Relaxed structures: Fm-3m LaTe(100) on Pnma PbCl2(100)

2 cells of LaTe(100) on 1 of PbCl2(100), with [011] along [010]; the film is strained by −1.0% and −1.1% in the plane and +0.5% along its normal. The learned potential PET-MAD placed the film on the substrate, for up to three pairs of terminations. DFT then relaxed up to 6 Å on each side of the interface, with the rest of the substrate held and the rest of the film rigid, and the same atoms of each slab alone.

The interface (20 Cl, 8 La, 10 Pb and 8 Te atoms), relaxed in r2SCAN+rVV10:
46
Lattice="4.524 0 0 0 9.0545 0 0 0 44.8" pbc="T T F"
Cl 3.401 5.973 6.96
Cl 1.135 8.734 7.806
Pb 1.153 5.901 8.626
Pb 3.387 0.974 9.082
Cl 3.391 3.805 9.603
Cl 3.395 7.614 10.564
Cl 1.133 1.461 10.979
Cl 1.13 5.219 11.857
Pb 1.131 8.178 12.569
Pb 3.393 3.651 12.751
Cl 3.393 0.679 13.475
Cl 3.393 5.996 14.388
Cl 1.131 3.058 14.715
Cl 1.131 8.376 15.628
Pb 1.131 5.404 16.352
Pb 3.393 0.876 16.535
Cl 3.393 3.848 17.259
Cl 3.393 7.586 18.172
Cl 1.131 1.469 18.499
Cl 1.131 5.206 19.412
Pb 1.131 8.178 20.136
Pb 3.393 3.681 20.378
Cl 3.393 0.701 21.066
Cl 3.392 6.006 22.016
Cl 1.132 3.129 22.386
Cl 1.131 8.529 23.199
Pb 1.131 5.539 24.054
Pb 3.392 0.894 24.162
Cl 3.393 3.788 25.041
Cl 3.393 7.273 25.211
Te 1.134 1.047 27.316
Te 1.134 5.572 27.732
La 3.397 3.286 27.923
La 3.397 7.876 27.994
La 1.134 1.06 30.789
La 1.135 5.597 31.006
Te 3.396 3.319 31.096
Te 3.397 7.867 31.137
Te 1.135 1.052 34.164
Te 1.135 5.579 34.164
La 3.396 3.315 34.327
La 3.396 7.842 34.327
La 1.141 1.054 37.25
La 1.141 5.581 37.25
Te 3.402 3.316 37.678
Te 3.402 7.843 37.678

The slab of Pnma PbCl2(100) alone (20 Cl and 10 Pb atoms), relaxed in r2SCAN+rVV10:
30
Lattice="4.524 0 0 0 9.0545 0 0 0 32" pbc="T T F"
Cl 3.401 5.973 6.521
Cl 1.135 8.734 7.368
Pb 1.153 5.901 8.187
Pb 3.387 0.974 8.644
Cl 3.391 3.805 9.164
Cl 3.395 7.614 10.126
Cl 1.133 1.461 10.541
Cl 1.13 5.219 11.419
Pb 1.131 8.178 12.131
Pb 3.393 3.651 12.313
Cl 3.393 0.679 13.037
Cl 3.393 5.996 13.95
Cl 1.131 3.058 14.277
Cl 1.131 8.376 15.19
Pb 1.131 5.404 15.914
Pb 3.393 0.876 16.096
Cl 3.393 3.848 16.82
Cl 3.393 7.586 17.734
Cl 1.131 1.469 18.06
Cl 1.131 5.206 18.974
Pb 1.131 8.178 19.698
Pb 3.392 3.586 19.786
Cl 3.394 0.67 20.59
Cl 3.391 5.944 21.422
Cl 1.131 3.035 21.831
Cl 1.132 8.306 22.807
Pb 1.13 5.448 23.28
Pb 3.377 1.37 23.78
Cl 3.389 4.155 24.571
Cl 1.122 1.437 25.422

The strained slab of Fm-3m LaTe(100) alone (8 La and 8 Te atoms), relaxed in r2SCAN+rVV10:
16
Lattice="4.524 0 0 0 9.0545 0 0 0 24" pbc="T T F"
Te 1.141 1.154 6.929
Te 1.141 5.681 6.929
La 3.404 3.418 7.42
La 3.404 7.945 7.42
La 1.14 1.154 10.287
La 1.14 5.681 10.287
Te 3.401 3.417 10.511
Te 3.401 7.945 10.511
Te 1.141 1.157 13.544
Te 1.141 5.684 13.544
La 3.402 3.42 13.706
La 3.402 7.947 13.706
La 1.146 1.159 16.63
La 1.146 5.686 16.63
Te 3.408 3.421 17.058
Te 3.408 7.948 17.058

The interface (20 Cl, 8 La, 10 Pb and 8 Te atoms), relaxed in r2SCAN+rVV10:
46
Lattice="4.524 0 0 0 9.0545 0 0 0 48" pbc="T T F"
Cl 1.135 4.573 7.121
Pb 3.393 3.667 8.473
Cl 3.389 5.844 9.985
Cl 1.141 2.896 10.453
Cl 1.13 8.431 11.146
Pb 1.129 5.373 11.952
Pb 3.372 0.805 12.222
Cl 3.388 3.852 12.933
Cl 3.393 7.586 13.842
Cl 1.131 1.469 14.169
Cl 1.131 5.206 15.082
Pb 1.131 8.178 15.806
Pb 3.393 3.651 15.989
Cl 3.393 0.679 16.713
Cl 3.393 5.996 17.626
Cl 1.131 3.058 17.953
Cl 1.131 8.376 18.866
Pb 1.131 5.404 19.59
Pb 3.393 0.876 19.772
Cl 3.393 3.848 20.496
Cl 3.393 7.586 21.409
Cl 1.131 1.45 21.781
Cl 1.134 5.191 22.667
Pb 1.129 8.192 23.364
Pb 3.395 3.558 23.589
Cl 3.392 0.517 24.464
Cl 3.392 5.952 25.316
Cl 1.133 3.01 25.432
Pb 1.129 5.106 27.136
Cl 3.392 3.65 28.114
Te 1.13 6.081 30.581
Te 1.13 1.502 30.712
La 3.392 3.778 31.015
La 3.392 8.323 31.135
La 1.127 1.512 34.032
La 1.127 6.042 33.98
Te 3.39 3.781 34.185
Te 3.389 8.301 34.227
Te 1.128 1.514 37.249
Te 1.128 6.041 37.249
La 3.389 3.777 37.412
La 3.389 8.304 37.412
La 1.133 1.516 40.335
La 1.133 6.043 40.335
Te 3.395 3.778 40.763
Te 3.395 8.305 40.763

The slab of Pnma PbCl2(100) alone (20 Cl and 10 Pb atoms), relaxed in r2SCAN+rVV10:
30
Lattice="4.524 0 0 0 9.0545 0 0 0 34.56" pbc="T T F"
Cl 1.135 4.573 6.616
Pb 3.393 3.667 7.968
Cl 3.389 5.844 9.48
Cl 1.141 2.896 9.949
Cl 1.13 8.431 10.641
Pb 1.129 5.373 11.447
Pb 3.372 0.805 11.718
Cl 3.388 3.852 12.428
Cl 3.393 7.586 13.338
Cl 1.131 1.469 13.664
Cl 1.131 5.206 14.577
Pb 1.131 8.178 15.301
Pb 3.393 3.651 15.484
Cl 3.393 0.679 16.208
Cl 3.393 5.996 17.121
Cl 1.131 3.058 17.448
Cl 1.131 8.376 18.361
Pb 1.131 5.404 19.085
Pb 3.393 0.876 19.267
Cl 3.393 3.848 19.991
Cl 3.393 7.586 20.904
Cl 1.132 1.458 21.245
Cl 1.131 5.195 22.134
Pb 1.126 8.24 22.865
Pb 3.391 3.674 23.122
Cl 3.392 0.611 23.946
Cl 3.389 6.147 24.616
Cl 1.132 3.207 25.086
Pb 1.137 5.38 26.602
Cl 3.391 4.46 27.944
